Relaxed structures: Pnma SrRuO3(010) on Pm-3m CuAu3(100)

1 cell of SrRuO3(010) on 2 of CuAu3(100), with [001] along [011]; the film is strained by +2.2% and +1.6% in the plane and −2.1% along its normal. The learned potential PET-MAD placed the film on the substrate, for up to three pairs of terminations. DFT then relaxed up to 6 Å on each side of the interface, with the rest of the substrate held and the rest of the film rigid, and the same atoms of each slab alone.

The interface (18 Au, 6 Cu, 18 O, 6 Ru and 6 Sr atoms), relaxed in r2SCAN+rVV10:
54
Lattice="3.9988 3.9988 0 -3.9988 3.9988 0 0 0 35.84" pbc="T T F"
Au 0.001 1.996 7.068
Au -1.998 3.995 7.066
Au 2 3.995 7.066
Au 0.001 5.995 7.068
Cu 0 0.001 9.007
Cu 0 4 9.007
Au -2 5.996 9.048
Au 1.999 5.996 9.048
Au 0.001 1.999 11.037
Au -1.999 3.998 11.036
Au 2 3.998 11.036
Au 0.001 5.998 11.037
Cu -0.004 0.003 13.036
Au -1.985 1.99 13.02
Au 1.974 2.005 13.021
Cu -0.004 3.995 13.044
Au -1.995 3.993 14.977
Au 1.968 3.995 15.012
Au -0.009 6.021 14.991
Au -0.021 1.962 15.089
Cu 0.017 3.952 16.98
Au -1.932 5.966 16.953
Au 1.904 6.042 17.01
Cu 3.904 4.052 17.137
O 0.011 3.989 18.912
O 1.84 1.861 19.062
Ru -0.214 2.023 19.134
O 3.743 3.997 19.142
Ru -0.093 5.983 19.135
O 1.85 6.086 19.64
Sr 1.804 3.996 21.008
O 0.153 2.163 21.09
Sr -2.247 4.086 21.062
O -0.394 5.707 21.085
O -2.157 2.17 22.794
O 3.648 3.971 22.76
Ru -0.178 1.968 23.009
Ru -0.14 5.975 23.006
O 0.029 3.971 23.237
O -2.157 5.785 23.258
O -0.399 1.767 24.941
Sr -2.06 3.897 24.941
Sr 1.912 3.871 24.941
O 0.043 6.208 24.941
O 0.07 3.972 26.641
O -2.162 5.739 26.641
Ru -0.163 1.974 26.862
Ru -0.163 5.972 26.862
O -2.163 2.207 27.082
O 3.602 3.974 27.082
O 0.072 2.18 28.783
Sr -2.265 4.049 28.783
Sr 1.76 4.075 28.783
O -0.369 5.737 28.783

The strained slab of Pnma SrRuO3(010) alone (18 O, 6 Ru and 6 Sr atoms), relaxed in r2SCAN+rVV10:
30
Lattice="3.9988 3.9988 0 -3.9988 3.9988 0 0 0 23.04" pbc="T T F"
O 1.833 1.889 6.618
O -0.093 3.963 6.617
Ru -0.169 2.04 6.875
Ru -0.243 5.965 6.876
O 3.731 3.974 7.041
O 1.822 6.064 7.04
Sr -2.269 4.017 8.637
Sr 1.779 4.066 8.636
O 0.18 2.186 8.756
O -0.387 5.614 8.756
O 3.641 3.961 10.415
O 1.834 6.153 10.415
Ru -0.178 1.959 10.672
Ru -0.162 5.974 10.672
O 0.013 3.962 10.922
O -2.165 5.782 10.921
O -0.405 1.76 12.591
Sr -2.066 3.889 12.591
Sr 1.906 3.863 12.591
O 0.037 6.2 12.591
O 0.064 3.965 14.291
O -2.168 5.732 14.291
Ru -0.169 1.966 14.512
Ru -0.169 5.965 14.512
O -2.17 2.199 14.732
O 3.596 3.966 14.732
O 0.066 2.172 16.433
Sr -2.271 4.042 16.433
Sr 1.754 4.068 16.433
O -0.376 5.729 16.433

The interface (18 Au, 6 Cu, 18 O, 6 Ru and 6 Sr atoms), relaxed in r2SCAN+rVV10:
54
Lattice="3.9988 3.9988 0 -3.9988 3.9988 0 0 0 35.84" pbc="T T F"
Au -1.997 5.995 6.894
Au 2.002 5.995 6.894
Cu 0.001 0.002 7.124
Cu 0.001 4 7.124
Au -0.002 2 8.952
Au -2 4 8.954
Au 1.999 4 8.954
Au -0.002 5.999 8.952
Au -1.999 2 10.972
Au 2 2 10.972
Cu -0.005 4.001 10.953
Cu 3.994 4.001 10.953
Au 1.996 4 12.943
Au -0.002 6.001 12.943
Au -0.003 2.007 12.97
Au -2.007 4.002 12.97
Au -1.987 6.005 14.943
Au 1.992 5.986 14.943
Cu -0.003 4.011 14.951
Cu 3.986 4.001 14.951
Au 0.018 1.989 16.912
Au -1.989 3.981 16.911
Au 1.989 4.007 16.897
Au -0.009 6.008 16.898
O 1.713 4.461 19.156
O -0.45 6.293 19.157
Ru -2.447 2.495 19.302
Ru 1.516 2.458 19.302
O -0.472 2.588 19.627
O -2.576 4.482 19.628
Sr -0.533 0.547 21.196
Sr -0.534 4.543 21.196
O 1.836 2.689 21.27
O 1.323 6.173 21.27
O -0.461 2.665 22.954
O -2.653 4.472 22.954
Ru -2.456 2.482 23.175
Ru 1.529 2.469 23.175
O 1.717 4.473 23.434
O -0.462 6.294 23.434
O 1.299 2.271 25.111
O -2.258 2.713 25.111
Sr -0.363 4.401 25.111
Sr 3.61 4.374 25.111
O 1.767 4.476 26.812
O -0.464 6.243 26.812
Ru -2.465 2.477 27.033
Ru 1.534 2.477 27.033
O -0.466 2.711 27.253
O -2.698 4.478 27.253
Sr -0.541 0.581 28.954
O 1.77 2.684 28.954
Sr -0.568 4.553 28.954
O 1.328 6.241 28.954

The interface (18 Au, 6 Cu, 18 O, 6 Ru and 6 Sr atoms), relaxed in r2SCAN+rVV10:
54
Lattice="3.9988 3.9988 0 -3.9988 3.9988 0 0 0 35.84" pbc="T T F"
Au -1.997 5.995 6.547
Au 2.002 5.995 6.547
Cu 0.001 0.002 6.777
Cu 0.001 4 6.777
Au -0.002 2 8.605
Au -2 4 8.606
Au 1.999 4 8.606
Au -0.002 5.999 8.605
Au -1.999 2 10.625
Au 2 2 10.625
Cu -0.005 4.001 10.606
Cu 3.994 4.001 10.606
Au -0.003 1.988 12.616
Au -1.989 4.001 12.617
Au 1.982 4.001 12.613
Au -0.003 6.015 12.614
Cu -0.004 0.004 14.619
Au 2.002 2.013 14.603
Cu -0.004 4.003 14.619
Au 1.987 5.994 14.603
Au -0.005 1.999 16.567
Au -2 4.003 16.566
Au 1.993 4.003 16.6
Au -0.005 6.004 16.598
Sr -2.007 2.033 19.489
Sr 1.95 1.99 19.489
O -0.093 3.721 19.453
O -3.738 4.074 19.453
O 2.061 4.15 21.147
O -0.168 5.92 21.148
Ru 0.057 3.916 21.33
Ru 0.066 7.923 21.33
O 0.291 1.922 21.569
O -1.939 3.69 21.569
O 0.235 4.144 23.319
Sr -1.853 5.819 23.317
Sr 2.161 5.835 23.317
O -0.163 7.746 23.319
O 0.289 1.926 25.027
O -1.943 3.693 25.027
Ru 0.055 3.926 25.247
Ru 0.055 7.925 25.247
O 2.054 4.159 25.468
O -0.178 5.926 25.468
Sr 1.979 2.029 27.168
O -0.151 3.69 27.168
O -3.708 4.132 27.168
Sr 1.952 6.001 27.168
O 2.054 4.159 28.869
O -0.178 5.926 28.869
Ru 0.055 3.926 29.089
Ru 0.055 7.925 29.089
O 0.289 1.926 29.31
O -1.943 3.693 29.31

The strained slab of Pnma SrRuO3(010) alone (18 O, 6 Ru and 6 Sr atoms), relaxed in r2SCAN+rVV10:
30
Lattice="3.9988 3.9988 0 -3.9988 3.9988 0 0 0 23.04" pbc="T T F"
O -0.079 3.727 6.525
O -3.748 4.056 6.525
Sr 1.914 1.961 6.765
Sr -1.982 2.063 6.765
O 2.056 4.134 8.284
O -0.157 5.92 8.284
Ru 0.059 3.927 8.467
Ru 0.05 7.917 8.467
O 0.277 1.922 8.681
O -1.944 3.7 8.681
O 0.231 4.139 10.443
O -0.161 7.746 10.443
Sr -1.858 5.816 10.467
Sr 2.16 5.836 10.467
O 0.289 1.922 12.15
O -1.943 3.689 12.15
Ru 0.055 3.922 12.37
Ru 0.055 7.921 12.37
O 2.054 4.155 12.591
O -0.178 5.922 12.591
Sr 1.979 2.025 14.291
O -0.151 3.687 14.291
O -3.708 4.128 14.291
Sr 1.952 5.997 14.291
O 2.054 4.155 15.992
O -0.178 5.922 15.992
Ru 0.055 3.922 16.212
Ru 0.055 7.921 16.212
O 0.289 1.922 16.433
O -1.943 3.689 16.433
